Relaxed structures from a DFT study of Se on Si's site next to interstitial N in Si (Fd-3m)

They can include metastable forms, forms that only their symmetry keeps from distorting, and reference structures, such as a clean host or a free molecule. Many lattices were held, and may come from another functional. Learned potentials proposed many of the starting structures, and made any amorphous part.

A supercell with the defect (1 N, 1 Se and 63 Si atoms, charge +1), relaxed in r2SCAN:
65
Lattice="10.8884 0 0 0 0 10.8885 0 -10.8885 0" pbc="T T T"
Si 0.618 -10.227 0.737
Si 8.821 -7.486 0.68
Si 3.414 -7.413 0.721
Si 0.677 -4.732 0.679
Si 6.109 -4.748 0.666
Si 8.824 -2.021 0.663
Si 6.182 -10.145 0.823
Si 3.327 -2.104 0.834
Si 7.47 -6.111 2.025
Si 10.188 -3.381 2.022
Si 4.74 -8.824 2.083
Si 10.189 -8.819 2.059
Si 2.004 -6.111 2.052
Si 4.767 -3.444 2.091
Si 2.015 -0.673 2.104
Si 7.523 -0.688 2.096
Si 3.398 -10.208 3.437
Si 8.882 -10.216 3.434
Si 0.681 -7.493 3.425
Si 6.115 -7.466 3.4
Si 3.404 -4.81 3.423
Si 8.853 -4.771 3.38
Si 6.137 -2.062 3.416
Si 0.641 -2.038 3.411
Si 7.503 -8.831 4.733
Si 2.03 -3.421 4.726
Si 2.041 -8.851 4.789
Si 4.753 -6.176 4.772
Si 10.208 -6.121 4.762
Si 7.512 -3.423 4.751
Si 4.783 -0.689 4.758
Si 10.253 -0.667 4.785
Si 6.175 -10.21 6.08
Si 8.859 -7.492 6.124
Si 0.686 -4.777 6.128
Si 6.158 -4.848 6.059
Si 3.41 -2.092 6.068
Si 8.922 -2.072 6.07
Si 0.72 -10.22 6.172
Si 3.407 -7.529 6.161
Si 4.79 -3.505 7.35
Si 7.6 -0.693 7.365
Si 4.821 -8.867 7.473
Si 10.209 -8.858 7.5
Si 2.068 -6.12 7.497
Si 7.498 -6.143 7.486
Si 10.228 -3.41 7.488
Si 2.082 -0.749 7.468
Si 6.181 -2.094 8.548
Si 3.82 -10.626 8.659
Si 8.834 -10.224 8.838
Si 6.137 -7.505 8.847
Si 0.554 -7.351 8.83
Si 3.428 -4.739 8.831
Si 8.792 -4.711 8.835
Si 0.702 -2.052 8.849
N 5.017 -0.962 9.08
Si 7.477 -8.866 10.211
Se 1.962 -8.767 10.177
Si 4.768 -6.122 10.17
Si 10.132 -6.044 10.242
Si 2.066 -3.391 10.212
Si 7.408 -3.325 10.161
Si 10.216 -0.678 10.176
Si 4.535 -0.469 10.663

A supercell with the defect (1 N, 1 Se and 63 Si atoms, charge +1), relaxed in HSE06:
65
Lattice="10.8884 0 0 0 0 10.8885 0 -10.8885 0" pbc="T T T"
Si 0.62 -10.222 0.735
Si 8.82 -7.486 0.681
Si 3.409 -7.414 0.721
Si 0.676 -4.732 0.679
Si 6.108 -4.748 0.666
Si 8.824 -2.021 0.662
Si 6.181 -10.145 0.821
Si 3.327 -2.104 0.834
Si 7.469 -6.109 2.025
Si 10.188 -3.38 2.022
Si 4.741 -8.824 2.083
Si 10.189 -8.817 2.06
Si 2.002 -6.109 2.053
Si 4.767 -3.443 2.092
Si 2.017 -0.671 2.103
Si 7.522 -0.687 2.094
Si 3.399 -10.208 3.437
Si 8.881 -10.215 3.433
Si 0.681 -7.493 3.427
Si 6.115 -7.465 3.399
Si 3.403 -4.81 3.423
Si 8.854 -4.771 3.381
Si 6.138 -2.062 3.416
Si 0.642 -2.037 3.409
Si 7.504 -8.831 4.732
Si 2.03 -3.421 4.725
Si 2.041 -8.851 4.789
Si 4.752 -6.177 4.772
Si 10.208 -6.121 4.763
Si 7.512 -3.423 4.751
Si 4.784 -0.688 4.759
Si 10.253 -0.668 4.784
Si 6.176 -10.21 6.081
Si 8.859 -7.493 6.125
Si 0.687 -4.778 6.128
Si 6.158 -4.849 6.059
Si 3.41 -2.093 6.067
Si 8.922 -2.073 6.07
Si 0.72 -10.221 6.17
Si 3.408 -7.53 6.162
Si 4.79 -3.505 7.349
Si 7.599 -0.693 7.365
Si 4.822 -8.869 7.474
Si 10.211 -8.859 7.5
Si 2.07 -6.121 7.497
Si 7.498 -6.143 7.485
Si 10.228 -3.411 7.488
Si 2.081 -0.75 7.466
Si 6.179 -2.093 8.547
Si 3.821 -10.63 8.659
Si 8.835 -10.223 8.838
Si 6.137 -7.505 8.848
Si 0.557 -7.354 8.834
Si 3.427 -4.739 8.832
Si 8.793 -4.712 8.835
Si 0.702 -2.053 8.849
N 5.013 -0.966 9.079
Si 7.478 -8.865 10.211
Se 1.96 -8.763 10.184
Si 4.768 -6.122 10.17
Si 10.132 -6.044 10.243
Si 2.065 -3.391 10.212
Si 7.409 -3.325 10.16
Si 10.217 -0.677 10.176
Si 4.533 -0.47 10.659

A supercell with the defect (1 N, 1 Se and 63 Si atoms, charge +1), relaxed in PBEsol:
65
Lattice="10.8884 0 0 0 0 10.8885 0 -10.8885 0" pbc="T T T"
Si 0.633 -10.227 0.729
Si 8.82 -7.489 0.679
Si 3.415 -7.424 0.708
Si 6.113 -4.752 0.667
Si 0.679 -4.731 0.68
Si 8.824 -2.023 0.658
Si 6.198 -10.14 0.831
Si 3.324 -2.119 0.845
Si 2.003 -6.12 2.045
Si 7.472 -6.114 2.026
Si 10.186 -3.38 2.02
Si 4.738 -8.825 2.079
Si 10.195 -8.82 2.052
Si 4.773 -3.453 2.097
Si 2.016 -0.675 2.108
Si 7.532 -0.694 2.101
Si 3.399 -10.209 3.437
Si 8.888 -10.215 3.434
Si 0.68 -7.494 3.424
Si 6.109 -7.464 3.398
Si 3.4 -4.817 3.421
Si 8.855 -4.772 3.38
Si 6.136 -2.062 3.417
Si 0.632 -2.034 3.411
Si 7.501 -8.829 4.727
Si 2.025 -3.42 4.72
Si 2.038 -8.852 4.787
Si 4.749 -6.178 4.775
Si 10.208 -6.12 4.762
Si 7.512 -3.423 4.75
Si 4.784 -0.686 4.76
Si 10.253 -0.661 4.794
Si 6.175 -10.208 6.083
Si 8.859 -7.493 6.119
Si 0.688 -4.779 6.128
Si 6.16 -4.849 6.058
Si 3.407 -2.089 6.064
Si 8.922 -2.076 6.071
Si 0.722 -10.218 6.178
Si 3.402 -7.529 6.162
Si 4.786 -3.503 7.346
Si 7.6 -0.691 7.367
Si 4.819 -8.86 7.474
Si 10.207 -8.854 7.5
Si 2.068 -6.121 7.499
Si 7.502 -6.141 7.483
Si 10.229 -3.413 7.488
Si 2.082 -0.75 7.471
Si 6.175 -2.09 8.549
Si 3.808 -10.609 8.667
Si 8.835 -10.223 8.838
Si 6.14 -7.499 8.844
Si 0.548 -7.348 8.833
Si 3.429 -4.737 8.83
Si 8.788 -4.706 8.836
Si 0.7 -2.054 8.849
N 5.007 -0.952 9.096
Se 1.986 -8.792 10.141
Si 7.478 -8.864 10.206
Si 4.77 -6.121 10.167
Si 10.127 -6.038 10.247
Si 2.065 -3.392 10.21
Si 7.4 -3.32 10.158
Si 10.219 -0.677 10.176
Si 4.528 -0.464 10.693

A supercell with the defect (1 N, 1 Se and 63 Si atoms, charge +1), relaxed in RPBE:
65
Lattice="10.8884 0 0 0 0 10.8885 0 -10.8885 0" pbc="T T T"
Si 0.625 -10.229 0.734
Si 8.82 -7.487 0.678
Si 3.418 -7.417 0.715
Si 0.678 -4.732 0.678
Si 6.112 -4.748 0.666
Si 8.824 -2.023 0.66
Si 6.191 -10.14 0.83
Si 3.323 -2.115 0.845
Si 2.002 -6.116 2.048
Si 7.47 -6.111 2.025
Si 10.186 -3.381 2.02
Si 4.739 -8.823 2.083
Si 10.191 -8.818 2.054
Si 4.772 -3.449 2.096
Si 2.014 -0.674 2.108
Si 7.527 -0.692 2.098
Si 3.398 -10.208 3.437
Si 8.885 -10.215 3.432
Si 0.68 -7.494 3.424
Si 6.113 -7.463 3.399
Si 3.401 -4.814 3.421
Si 8.854 -4.772 3.379
Si 6.137 -2.061 3.418
Si 0.635 -2.038 3.412
Si 7.501 -8.83 4.729
Si 2.027 -3.421 4.723
Si 2.039 -8.851 4.788
Si 4.75 -6.177 4.773
Si 10.208 -6.121 4.761
Si 7.512 -3.423 4.751
Si 4.783 -0.686 4.76
Si 10.252 -0.664 4.788
Si 6.174 -10.208 6.082
Si 8.858 -7.493 6.12
Si 0.688 -4.778 6.127
Si 6.159 -4.849 6.058
Si 3.408 -2.089 6.066
Si 8.923 -2.075 6.07
Si 0.718 -10.218 6.173
Si 3.404 -7.528 6.161
Si 4.787 -3.504 7.348
Si 7.601 -0.691 7.365
Si 4.819 -8.861 7.474
Si 10.206 -8.855 7.499
Si 2.068 -6.119 7.497
Si 7.5 -6.142 7.484
Si 10.23 -3.412 7.488
Si 2.079 -0.747 7.468
Si 6.184 -2.097 8.548
Si 3.807 -10.611 8.668
Si 8.836 -10.223 8.838
Si 6.139 -7.501 8.846
Si 0.551 -7.349 8.829
Si 3.428 -4.738 8.831
Si 8.793 -4.711 8.835
Si 0.702 -2.053 8.848
N 5.011 -0.958 9.092
Se 1.985 -8.79 10.15
Si 7.477 -8.865 10.209
Si 4.771 -6.121 10.169
Si 10.13 -6.043 10.245
Si 2.066 -3.392 10.211
Si 7.409 -3.326 10.159
Si 10.217 -0.679 10.176
Si 4.524 -0.46 10.688
